Relaxed structures from a DFT study of these cases:
- trimethylindium adsorbed on amorphous HfO2 with 6.7 OH per nm²
- the reaction InMe3 → InMe2* + Me* (InMe3 = trimethylindium) on amorphous HfO2 with 6.7 OH per nm²
- the reaction O-H* + InMe3 → O-InMe2* + CH4 (InMe3 = trimethylindium) on amorphous HfO2 with 6.7 OH per nm²

They can include metastable forms and reference structures, such as a clean host or a free molecule. Learned potentials proposed many of the starting structures, and made any amorphous part.

A slab (C2H19Hf28InO63), relaxed in r2SCAN+rVV10 with the first 49 atoms held:
113
Lattice="11.0452 0 0 -0.3012 10.8186 0 0 0 32.5" pbc="T T F"
H 3.936 6.808 6
O 4.146 7.474 6.655
H 0.503 1.544 7.021
H 2.618 3.776 7.006
O 1.034 0.885 7.479
O 1.971 3.436 7.627
H 6.892 8.544 7.691
O 1.544 9.102 7.87
O 9.528 8.735 8.066
Hf 3.057 7.979 8.209
H 4.377 10.627 8.22
O 2.018 6.307 8.3
O 4.565 9.685 8.312
O 6.901 8.256 8.61
Hf -0.088 9.996 8.558
O 10.165 4.413 8.75
Hf 2.333 1.742 8.914
O 4.261 1.958 8.916
Hf 1.026 4.792 8.981
H 6.879 6.044 8.958
O 9.872 0.572 9.287
O 6.962 5.309 9.578
O 7.57 2.533 9.751
Hf 8.725 8.243 9.782
O 1.72 0.124 9.932
Hf 5.617 9.168 10.042
O 1.548 3.061 10.13
Hf 8.717 4.309 10.109
O 3.958 7.954 10.117
Hf 5.618 2.347 10.356
O 9.403 6.454 10.39
O 10.53 9.066 10.431
O 5.564 0.263 10.567
Hf 8.797 1.012 10.78
O 7.66 9.826 10.836
O 0.983 5.385 10.872
O 5.046 4.194 10.951
O 6.887 7.56 10.973
O 9.74 2.813 11.216
Hf 6.206 5.764 11.69
O 1.466 8.172 11.661
Hf 0.732 10.249 11.7
Hf -0.152 6.857 11.828
Hf 0.517 3.438 11.92
O 7.726 4.499 11.956
O 4.279 2.08 12.061
O 6.846 1.814 12.203
Hf 3.387 7.977 12.179
O 5.192 9.052 12.168
O 9.978 0.161 12.255
O 4.175 6.126 12.346
O 1.002 1.481 12.354
Hf 5.166 0.307 12.632
O 10.286 5.045 12.594
O 2.788 10.202 12.559
Hf 7.373 8.695 12.744
Hf 4.044 3.962 12.831
O 9.401 8.103 12.79
O 2.068 3.992 13.142
O 6.742 6.892 13.474
O 6.706 10.466 13.483
Hf 7.49 3.152 13.594
O 5.811 4.298 13.62
O 0.462 9.878 13.754
O 0.371 6.893 13.921
Hf 10.777 1.05 13.988
O -0.07 3.14 14.179
O 3.009 8.142 14.235
O 8.857 1.725 14.27
O 4.491 0.071 14.536
Hf 10.228 5.151 14.574
Hf 10.123 8.591 14.736
Hf 2.286 10.104 14.747
O 8.288 4.697 14.836
O 7.941 8.764 14.837
O 3.846 2.744 14.854
O 6.556 1.904 15.045
H 5.752 4.907 15.003
O 3.299 5.215 15.015
Hf 7.895 0.145 15.147
O 1.53 1.214 15.091
Hf 1.875 3.284 15.086
Hf 1.996 6.714 15.281
Hf 7.431 6.695 15.39
O 9.615 10.514 15.4
O 9.475 6.838 15.613
O 0.775 4.995 15.766
O 5.842 5.39 15.894
Hf 4.879 1.46 15.976
O 1.023 8.608 15.977
O 3.397 0.013 16.674
O 6.513 0.018 16.714
Hf 4.115 4.992 16.937
O 6.774 7.644 17.016
H 6.077 9.943 17.07
O 2.476 3.581 17.152
O 2.744 6.586 17.157
H 2.792 0.168 17.404
O 5.024 3.029 17.422
H 1.726 4.054 17.537
H 6.268 7.12 17.656
H 5.813 3.137 17.962
H 10.632 5.989 18.029
In 1.376 8.021 18.127
H 9.748 7.47 18.406
O 4.959 5.738 18.575
C 10.65 6.899 18.627
H 3.634 9.392 18.812
H 4.609 6.447 19.116
C 2.665 9.291 19.297
H 2.244 10.283 19.468
H 10.657 6.644 19.687
H 2.792 8.823 20.274

A slab (C3H23Hf28InO63), relaxed in r2SCAN+rVV10 with the first 49 atoms held:
118
Lattice="11.0452 0 0 -0.3012 10.8186 0 0 0 32.5" pbc="T T F"
H 3.936 6.808 6
O 4.146 7.474 6.655
H 0.503 1.544 7.021
H 2.618 3.776 7.006
O 1.034 0.885 7.479
O 1.971 3.436 7.627
H 6.892 8.544 7.691
O 1.544 9.102 7.87
O 9.528 8.735 8.066
Hf 3.057 7.979 8.209
H 4.377 10.627 8.22
O 2.018 6.307 8.3
O 4.565 9.685 8.312
O 6.901 8.256 8.61
Hf -0.088 9.996 8.558
O 10.165 4.413 8.75
Hf 2.333 1.742 8.914
O 4.261 1.958 8.916
Hf 1.026 4.792 8.981
H 6.879 6.044 8.958
O 9.872 0.572 9.287
O 6.962 5.309 9.578
O 7.57 2.533 9.751
Hf 8.725 8.243 9.782
O 1.72 0.124 9.932
Hf 5.617 9.168 10.042
O 1.548 3.061 10.13
Hf 8.717 4.309 10.109
O 3.958 7.954 10.117
Hf 5.618 2.347 10.356
O 9.403 6.454 10.39
O 10.53 9.066 10.431
O 5.564 0.263 10.567
Hf 8.797 1.012 10.78
O 7.66 9.826 10.836
O 0.983 5.385 10.872
O 5.046 4.194 10.951
O 6.887 7.56 10.973
O 9.74 2.813 11.216
Hf 6.206 5.764 11.69
O 1.466 8.172 11.661
Hf 0.732 10.249 11.7
Hf -0.152 6.857 11.828
Hf 0.517 3.438 11.92
O 7.726 4.499 11.956
O 4.279 2.08 12.061
O 6.846 1.814 12.203
Hf 3.387 7.977 12.179
O 5.192 9.052 12.168
O 9.969 0.16 12.257
O 0.987 1.479 12.334
O 4.172 6.118 12.338
Hf 5.168 0.306 12.633
O 10.296 5.045 12.598
O 2.796 10.191 12.552
Hf 7.375 8.697 12.742
Hf 4.038 3.984 12.792
O 9.401 8.098 12.781
O 2.085 3.923 13.152
O 6.736 6.888 13.468
O 6.701 10.464 13.482
Hf 7.486 3.133 13.606
O 5.792 4.275 13.608
O 0.459 9.885 13.74
O 0.383 6.891 13.925
Hf 10.785 1.058 13.981
O -0.068 3.148 14.204
O 2.988 8.126 14.243
O 8.864 1.727 14.257
O 4.462 0.121 14.53
Hf 10.22 5.148 14.58
Hf 10.121 8.595 14.73
Hf 2.274 10.12 14.748
O 8.28 4.692 14.817
O 7.939 8.765 14.829
H 5.78 4.884 14.937
O 1.572 1.225 15.042
O 3.216 5.227 15.036
Hf 7.908 0.14 15.142
O 6.564 1.877 15.058
O 3.896 2.846 15.137
Hf 1.868 3.32 15.135
Hf 1.935 6.773 15.347
Hf 7.419 6.687 15.377
O 9.624 10.517 15.382
O 9.456 6.838 15.589
O 0.749 5.03 15.802
O 5.864 5.335 15.853
O 0.992 8.629 15.949
Hf 4.918 1.383 16.054
O 3.093 10.786 16.691
O 6.231 10.751 16.702
Hf 4.181 4.747 16.85
O 6.689 7.659 16.966
H 6.128 9.84 17.03
O 2.404 3.547 17.2
O 2.899 6.482 17.173
H 0.659 0.769 17.297
H 2.773 0.122 17.414
O 5.067 2.869 17.534
H 6.203 7.134 17.615
H 1.707 4.028 17.66
H 2.87 7.049 17.955
H 10.598 6.469 18.102
In 0.681 8.981 18.244
C 0.454 0.29 18.256
H 9.286 7.638 18.299
H 5.535 2.986 18.364
H 10.429 0.386 18.452
H 3.532 8.809 18.532
O 4.928 5.393 18.572
C 10.296 7.382 18.618
H 0.991 0.826 19.043
H 4.679 6.087 19.182
C 2.674 8.68 19.198
H 10.28 7.182 19.693
H 2.761 7.731 19.74
H 2.753 9.464 19.957
